Relaxed crystal structures

KFeSb (P4/nmm), relaxed in r2SCAN+rVV10:
{"group": "P4/nmm", "origin": 2, "cell": {"a": 4.471, "c": 8.071}, "sites": [["K", "2c", 0.25, 0.25, 0.3484], ["Fe", "2a", 0.75, 0.25, 0], ["Sb", "2c", 0.25, 0.25, 0.8166]]}

NaMnSb (Pnma), relaxed in r2SCAN+rVV10:
{"group": "Pnma", "cell": {"a": 7.747, "b": 4.528, "c": 8.061}, "sites": [["Na", "4c", 0.0109, 0.25, 0.6717], ["Mn", "4c", 0.1345, 0.25, 0.0642], ["Sb", "4c", 0.2836, 0.25, 0.3828]]}
